Relaxed structures: MgTiO3

Films of MgTiO3 with (11-20) faces were cut to different thicknesses. Each has the bulk's composition, and bare surfaces. The in-plane lattice was held at the bulk's, and all atoms relaxed.

MgTiO3 (R3c), relaxed in r2SCAN+D3(BJ) (our DFT code):
{"group": "R3c", "cell": {"a": 5.053, "c": 13.676}, "sites": [["Mg", "6a", 0, 0, 0.0007], ["O", "18b", 0.0423, 0.3471, 0.2744], ["Ti", "6a", 0, 0, 0.2146]]}

MgTiO3 (R3c), relaxed in LDA+U (SIESTA):
{"group": "R3c", "cell": {"a": 5.069, "c": 13.551}, "sites": [["Mg", "6a", 0, 0, 0.4981], ["O", "18b", 0.0466, 0.3501, 0.2763], ["Ti", "6a", 0, 0, 0.2114]]}

The (11-20) surface of MgTiO3 (R3c), 5.1 Å film, relaxed in HSE06 (our DFT code):
20
Lattice="7.4155 -0.008 0 -0.5043 5.3974 0 0 0 17.5173" pbc="T T F"
O 0.63 4.289 6.644
O 5.333 2.205 6.759
O 3.289 0.671 6.962
Mg 3.394 2.694 7.245
Mg 7.101 2.791 7.489
Ti 1.61 0.207 7.637
Ti 5.143 0.715 7.73
O 7.015 0.662 8.054
O 1.644 2.277 8.157
O 4.256 4.206 8.25
O 4.508 1.507 9.268
O 1.392 4.976 9.36
O 6.762 3.361 9.463
Ti 4.891 3.414 9.788
Ti 1.358 2.906 9.881
Mg 7.353 0.092 10.028
Mg 3.142 5.392 10.272
O 3.037 3.369 10.555
O 5.081 4.904 10.759
O 0.882 1.591 10.873

The (11-20) surface of MgTiO3 (R3c), 5.1 Å film, relaxed in PBEsol (our DFT code):
20
Lattice="7.4231 0.0003 0 -0.4988 5.3993 0 0 0 17.5173" pbc="T T F"
O 0.682 4.242 6.636
O 5.329 2.245 6.764
O 3.294 0.687 6.944
Mg 3.378 2.723 7.241
Mg 7.112 2.791 7.505
Ti 1.619 0.196 7.624
Ti 5.136 0.736 7.729
O 7.028 0.658 8.02
O 1.65 2.26 8.179
O 4.251 4.231 8.246
O 4.5 1.531 9.271
O 1.4 4.959 9.338
O 6.779 3.358 9.497
Ti 4.887 3.436 9.788
Ti 1.369 2.896 9.894
Mg 7.361 0.091 10.012
Mg 3.627 0.023 10.276
O 3.045 3.387 10.574
O 5.079 4.945 10.754
O 0.932 1.543 10.881

The (11-20) surface of MgTiO3 (R3c), 5.1 Å film, relaxed in r2SCAN (our DFT code):
20
Lattice="7.4321 -0.0122 0 -0.5085 5.4113 0 0 0 17.5173" pbc="T T F"
O 0.638 4.276 6.64
O 5.343 2.228 6.765
O 3.295 0.679 6.939
Mg 3.396 2.706 7.235
Mg 7.124 2.78 7.496
Ti 1.618 0.202 7.628
Ti 5.148 0.717 7.728
O 7.032 0.66 8.049
O 1.654 2.279 8.163
O 4.244 4.219 8.249
O 4.498 1.514 9.268
O 1.399 4.985 9.354
O 6.778 3.365 9.468
Ti 4.893 3.423 9.789
Ti 1.364 2.908 9.889
Mg 7.378 0.074 10.021
Mg 3.65 0 10.282
O 3.041 3.384 10.578
O 5.089 4.934 10.753
O 0.892 1.571 10.878

The (11-20) surface of MgTiO3 (R3c), 5.1 Å film, relaxed in r2SCAN+D3(BJ) (our DFT code):
20
Lattice="7.404 -0.0071 0 -0.503 5.3887 0 0 0 17.5173" pbc="T T F"
O 0.668 4.231 6.631
O 5.323 2.241 6.769
O 3.283 0.688 6.917
Mg 3.37 2.716 7.227
Mg 7.103 2.768 7.507
Ti 1.614 0.194 7.616
Ti 5.117 0.725 7.721
O 7.009 0.651 8.032
O 1.653 2.261 8.182
O 4.217 4.212 8.257
O 4.469 1.518 9.26
O 1.402 4.956 9.335
O 6.757 3.345 9.485
Ti 4.865 3.42 9.797
Ti 1.362 2.888 9.901
Mg 7.354 0.074 10.01
Mg 3.622 0.021 10.291
O 3.031 3.382 10.601
O 5.071 4.935 10.749
O 0.919 1.536 10.886

The (11-20) surface of MgTiO3 (R3c), 5.1 Å film, relaxed in LDA+U (SIESTA):
20
Lattice="7.3934 0.0375 0 -0.4698 5.3616 0 0 0 17.5173" pbc="T T F"
O 1.157 3.934 6.631
O 3.246 0.863 6.851
O 5.354 2.383 6.88
Mg 3.089 2.93 7.168
Ti 1.61 0.141 7.517
Mg -0.222 2.742 7.57
Ti 5.003 0.838 7.726
O 7.037 0.554 7.874
O 4.124 4.303 8.226
O 1.633 2.105 8.342
O 1.399 4.786 9.175
O 4.359 1.622 9.291
O 6.803 3.235 9.643
Ti 4.768 3.519 9.791
Mg 0.013 0.061 9.947
Ti 1.375 2.822 10
Mg 3.324 0.249 10.35
O 5.119 5.064 10.637
O 3.012 3.544 10.667
O 1.391 1.253 10.886

The (11-20) surface of MgTiO3 (R3c), 7.6 Å film, relaxed in HSE06 (our DFT code):
30
Lattice="7.4155 -0.008 0 -0.5043 5.3974 0 0 0 20.0521" pbc="T T F"
O 0.669 4.22 6.591
O 5.331 2.205 6.741
O 3.246 0.734 6.909
Ti 1.577 0.207 7.5
Mg 3.456 2.729 7.494
Mg 7.091 2.762 7.477
Ti 5.12 0.657 7.629
O 7.038 0.651 7.962
O 1.636 2.357 8.34
O 4.227 4.3 8.434
O 4.476 1.554 9.144
O 1.42 4.975 9.207
O 6.716 3.34 9.386
Mg 6.901 5.355 9.941
Ti 1.315 3.123 9.962
Ti 5.023 3.119 10.09
Mg 3.193 5.359 10.111
O 3.009 3.344 10.666
O 5.128 4.971 10.845
O 0.768 1.558 10.908
O 0.519 4.304 11.619
O 5.344 2.353 11.712
O 3.33 0.655 12.09
Ti 1.412 0.661 12.423
Ti 5.285 0.203 12.552
Mg -0.252 2.733 12.558
Mg 3.384 2.766 12.575
O 6.954 0.73 13.143
O 1.624 2.209 13.311
O 4.376 4.216 13.461

The (11-20) surface of MgTiO3 (R3c), 7.6 Å film, relaxed in PBEsol (our DFT code):
30
Lattice="7.4231 0.0003 0 -0.4988 5.3993 0 0 0 20.0521" pbc="T T F"
O 0.708 4.2 6.585
O 5.327 2.24 6.745
O 3.259 0.736 6.897
Ti 1.581 0.211 7.495
Mg 3.448 2.752 7.49
Mg 7.105 2.767 7.471
Ti 5.113 0.667 7.624
O 7.047 0.651 7.935
O 1.637 2.343 8.336
O 4.24 4.312 8.451
O 4.473 1.558 9.151
O 1.431 4.978 9.198
O 6.729 3.347 9.382
Mg 6.907 5.368 9.926
Ti 1.32 3.124 9.969
Ti 5.032 3.124 10.083
Mg 3.196 5.367 10.126
O 3.017 3.347 10.67
O 0.762 1.557 10.902
O 5.143 4.978 10.854
O 0.528 4.312 11.601
O 5.348 2.343 11.716
O 3.335 0.651 12.117
Ti 1.401 0.667 12.428
Ti 5.293 0.211 12.557
Mg 3.394 2.767 12.581
Mg 7.159 2.753 12.562
O 6.971 0.736 13.155
O 1.616 2.24 13.307
O 4.42 4.2 13.467

The (11-20) surface of MgTiO3 (R3c), 7.6 Å film, relaxed in r2SCAN (our DFT code):
30
Lattice="7.4321 -0.0122 0 -0.5085 5.4113 0 0 0 20.0521" pbc="T T F"
O 0.673 4.221 6.586
O 5.342 2.227 6.746
O 3.257 0.736 6.893
Ti 1.582 0.209 7.496
Mg 3.462 2.737 7.487
Mg 7.116 2.756 7.473
Ti 5.127 0.654 7.625
O 7.052 0.648 7.962
O 1.641 2.358 8.331
O 4.223 4.309 8.442
O 4.47 1.553 9.147
O 1.425 4.992 9.208
O 6.728 3.347 9.373
Mg 6.916 5.358 9.937
Ti 1.318 3.127 9.967
Ti 5.034 3.121 10.085
Mg 3.2 5.365 10.115
O 3.012 3.353 10.679
O 5.141 4.986 10.844
O 0.754 1.559 10.905
O 0.507 4.315 11.61
O 5.357 2.352 11.722
O 3.336 0.654 12.091
Ti 1.411 0.66 12.428
Ti 5.298 0.203 12.556
Mg -0.254 2.743 12.565
Mg 3.4 2.762 12.579
O 6.973 0.73 13.159
O 1.626 2.234 13.306
O 4.389 4.214 13.466

The (11-20) surface of MgTiO3 (R3c), 7.6 Å film, relaxed in r2SCAN+D3(BJ) (our DFT code):
30
Lattice="7.404 -0.0071 0 -0.503 5.3887 0 0 0 20.0521" pbc="T T F"
O 0.688 4.193 6.585
O 5.322 2.233 6.748
O 3.246 0.737 6.882
Ti 1.578 0.207 7.497
Mg 3.443 2.736 7.483
Mg 7.094 2.747 7.476
Ti 5.104 0.655 7.62
O 7.027 0.645 7.957
O 1.638 2.342 8.336
O 4.206 4.295 8.447
O 4.448 1.549 9.143
O 1.425 4.975 9.209
O 6.707 3.338 9.37
Mg 6.893 5.345 9.934
Ti 1.311 3.114 9.971
Ti 5.013 3.111 10.081
Mg 3.191 5.348 10.118
O 3.005 3.342 10.682
O 5.127 4.971 10.843
O 0.746 1.552 10.909
O 0.504 4.299 11.605
O 5.34 2.339 11.716
O 3.325 0.649 12.095
Ti 1.402 0.659 12.432
Ti 5.28 0.204 12.555
Mg 7.145 2.732 12.569
Mg 3.392 2.751 12.576
O 6.948 0.734 13.17
O 1.62 2.236 13.304
O 4.39 4.189 13.467

The (11-20) surface of MgTiO3 (R3c), 7.6 Å film, relaxed in LDA+U (SIESTA):
30
Lattice="7.3934 0.0375 0 -0.4698 5.3616 0 0 0 20.0521" pbc="T T F"
O 0.788 4.151 6.6
O 5.313 2.287 6.761
O 3.281 0.739 6.869
Ti 1.585 0.243 7.501
Mg 3.403 2.784 7.467
Mg 7.087 2.808 7.473
Ti 5.093 0.674 7.594
O 7.026 0.664 7.928
O 1.638 2.284 8.328
O 4.247 4.291 8.473
O 4.451 1.556 9.14
O 1.457 4.952 9.214
O 6.739 3.36 9.38
Mg 6.888 5.392 9.913
Ti 1.287 3.117 9.987
Ti 4.983 3.135 10.065
Mg 3.191 5.373 10.139
O 3.042 3.341 10.672
O 5.153 4.971 10.838
O 0.754 1.538 10.912
O 0.55 4.272 11.579
O 5.335 2.303 11.724
O 3.329 0.645 12.124
Ti 1.396 0.655 12.458
Ti 5.282 0.261 12.551
Mg 3.39 2.789 12.579
Mg 7.1 2.802 12.585
O 6.978 0.757 13.183
O 1.616 2.268 13.291
O 4.485 4.169 13.452

The (11-20) surface of MgTiO3 (R3c), 10.1 Å film, relaxed in HSE06 (our DFT code):
40
Lattice="7.4155 -0.008 0 -0.5043 5.3974 0 0 0 22.5869" pbc="T T F"
O 0.678 4.219 6.587
O 5.335 2.232 6.748
O 3.269 0.717 6.929
Ti 1.581 0.196 7.522
Mg 3.431 2.726 7.511
Mg 7.117 2.768 7.48
Ti 5.134 0.695 7.629
O 7.031 0.648 7.965
O 1.627 2.316 8.342
O 4.228 4.284 8.481
O 4.49 1.578 9.14
O 1.405 4.952 9.204
O 6.706 3.363 9.384
Mg 0.017 0.01 9.998
Ti 1.302 3.034 10
Ti 5.012 3.209 10.028
Mg 3.177 5.348 10.066
O 3 3.332 10.676
O 5.115 5.014 10.904
O 0.749 1.595 10.996
O 0.497 4.293 11.591
O 5.367 2.315 11.682
O 3.252 0.633 11.911
Mg 3.429 2.649 12.521
Ti 1.554 0.336 12.586
Ti 5.264 0.511 12.559
Mg -0.235 2.709 12.589
O 6.958 0.664 13.203
O 1.658 2.253 13.383
O 4.238 4.277 13.447
O 4.481 1.585 14.106
O 1.375 5.015 14.245
O 6.779 3.346 14.622
Ti 4.882 3.394 14.958
Mg 3.683 0.027 15.076
Mg 7.369 0.069 15.107
Ti 1.329 2.895 15.065
O 3.017 3.415 15.658
O 5.083 4.931 15.838
O 0.93 1.52 16

The (11-20) surface of MgTiO3 (R3c), 10.1 Å film, relaxed in PBEsol (our DFT code):
40
Lattice="7.4231 0.0003 0 -0.4988 5.3993 0 0 0 22.5869" pbc="T T F"
O 0.724 4.191 6.58
O 5.331 2.266 6.743
O 3.275 0.725 6.917
Ti 1.585 0.195 7.515
Mg 3.422 2.75 7.498
Mg 7.127 2.772 7.473
Ti 5.129 0.707 7.621
O 7.042 0.647 7.936
O 1.629 2.302 8.343
O 4.238 4.3 8.479
O 4.496 1.587 9.144
O 1.413 4.951 9.198
O 6.724 3.369 9.381
Mg 0.011 0.012 9.985
Ti 1.304 3.031 10.004
Ti 5.019 3.222 10.024
Mg 3.183 5.358 10.064
O 3.007 3.338 10.675
O 5.125 5.026 10.904
O 0.75 1.587 11.005
O 0.501 4.287 11.582
O 5.375 2.326 11.682
O 3.257 0.639 11.912
Mg 3.432 2.658 12.523
Ti 1.553 0.332 12.583
Ti 5.269 0.523 12.562
Mg -0.238 2.712 12.601
O 6.973 0.669 13.206
O 1.663 2.252 13.389
O 4.247 4.286 13.443
O 4.487 1.601 14.108
O 1.38 5.001 14.244
O 6.793 3.347 14.651
Ti 4.88 3.407 14.966
Mg 3.671 0.051 15.089
Mg 7.377 0.072 15.113
Ti 1.335 2.895 15.072
O 3.026 3.424 15.67
O 5.082 4.965 15.843
O 0.973 1.491 16.007

The (11-20) surface of MgTiO3 (R3c), 10.1 Å film, relaxed in r2SCAN (our DFT code):
40
Lattice="7.4321 -0.0122 0 -0.5085 5.4113 0 0 0 22.5869" pbc="T T F"
O 0.681 4.218 6.58
O 5.346 2.251 6.748
O 3.276 0.722 6.911
Ti 1.586 0.198 7.516
Mg 3.439 2.734 7.496
Mg 7.137 2.762 7.475
Ti 5.142 0.691 7.622
O 7.047 0.647 7.966
O 1.634 2.321 8.332
O 4.225 4.295 8.476
O 4.488 1.578 9.141
O 1.41 4.97 9.205
O 6.722 3.37 9.372
Mg 0.02 0.003 9.994
Ti 1.304 3.038 10
Ti 5.022 3.21 10.025
Mg 3.186 5.353 10.064
O 3.004 3.343 10.685
O 5.127 5.032 10.899
O 0.739 1.593 10.996
O 0.485 4.298 11.591
O 5.381 2.326 11.688
O 3.258 0.637 11.902
Mg 3.44 2.648 12.523
Ti 1.559 0.332 12.587
Ti 5.276 0.505 12.562
Mg -0.234 2.709 12.593
O 6.976 0.664 13.215
O 1.664 2.264 13.382
O 4.234 4.283 13.446
O 4.479 1.589 14.111
O 1.38 5.026 14.255
O 6.792 3.352 14.621
Ti 4.888 3.397 14.965
Mg 3.693 0.028 15.091
Mg 7.391 0.057 15.112
Ti 1.332 2.904 15.071
O 3.022 3.428 15.676
O 5.092 4.957 15.839
O 0.935 1.512 16.007

The (11-20) surface of MgTiO3 (R3c), 10.1 Å film, relaxed in r2SCAN+D3(BJ) (our DFT code):
40
Lattice="7.404 -0.0071 0 -0.503 5.3887 0 0 0 22.5869" pbc="T T F"
O 0.699 4.188 6.583
O 5.326 2.257 6.753
O 3.264 0.725 6.904
Ti 1.581 0.195 7.519
Mg 3.42 2.735 7.494
Mg 7.115 2.754 7.482
Ti 5.119 0.692 7.62
O 7.022 0.644 7.963
O 1.631 2.306 8.341
O 4.207 4.285 8.48
O 4.468 1.575 9.141
O 1.409 4.951 9.208
O 6.7 3.359 9.372
Mg 0.017 0.003 9.992
Ti 1.299 3.025 10.006
Ti 5.002 3.198 10.029
Mg 3.177 5.337 10.065
O 2.998 3.333 10.69
O 5.112 5.018 10.897
O 0.735 1.581 11.001
O 0.483 4.276 11.586
O 5.364 2.323 11.69
O 3.249 0.639 11.897
Mg 3.429 2.642 12.522
Ti 1.55 0.331 12.581
Ti 5.253 0.503 12.558
Mg -0.234 2.698 12.595
O 6.952 0.664 13.214
O 1.661 2.256 13.379
O 4.216 4.269 13.446
O 4.459 1.59 14.107
O 1.38 5 14.246
O 6.771 3.338 14.624
Ti 4.867 3.386 14.967
Mg 3.672 0.041 15.093
Mg 7.366 0.059 15.105
Ti 1.329 2.89 15.068
O 3.013 3.419 15.683
O 5.075 4.951 15.834
O 0.951 1.494 16.004

The (11-20) surface of MgTiO3 (R3c), 10.1 Å film, relaxed in LDA+U (SIESTA):
40
Lattice="7.3934 0.0375 0 -0.4698 5.3616 0 0 0 22.5869" pbc="T T F"
O 0.898 4.086 6.611
O 5.318 2.329 6.757
O 3.278 0.766 6.876
Ti 1.592 0.209 7.513
Mg 3.349 2.815 7.452
Mg 7.115 2.803 7.473
Ti 5.095 0.726 7.583
O 7.031 0.641 7.89
O 1.632 2.227 8.365
O 4.225 4.313 8.473
O 4.476 1.596 9.133
O 1.436 4.915 9.214
O 6.732 3.373 9.373
Mg 7.376 0.058 9.96
Ti 1.274 3.032 10.019
Ti 4.974 3.224 10.025
Mg 3.181 5.374 10.063
O 3.036 3.339 10.671
O 5.133 5.023 10.886
O 0.758 1.539 11.022
O 0.523 4.22 11.565
O 5.368 2.342 11.701
O 3.271 0.658 11.916
Mg 3.416 2.693 12.524
Ti 1.509 0.351 12.567
Ti 5.209 0.543 12.562
Mg 7.141 2.739 12.627
O 6.967 0.692 13.214
O 1.671 2.234 13.373
O 4.241 4.277 13.454
O 4.459 1.632 14.114
O 1.397 4.908 14.222
O 6.796 3.322 14.697
Ti 4.86 3.407 15.004
Mg 3.584 0.134 15.134
Mg 7.35 0.122 15.114
Ti 1.357 2.89 15.074
O 3.043 3.447 15.711
O 5.083 5.009 15.83
O 1.133 1.405 15.976
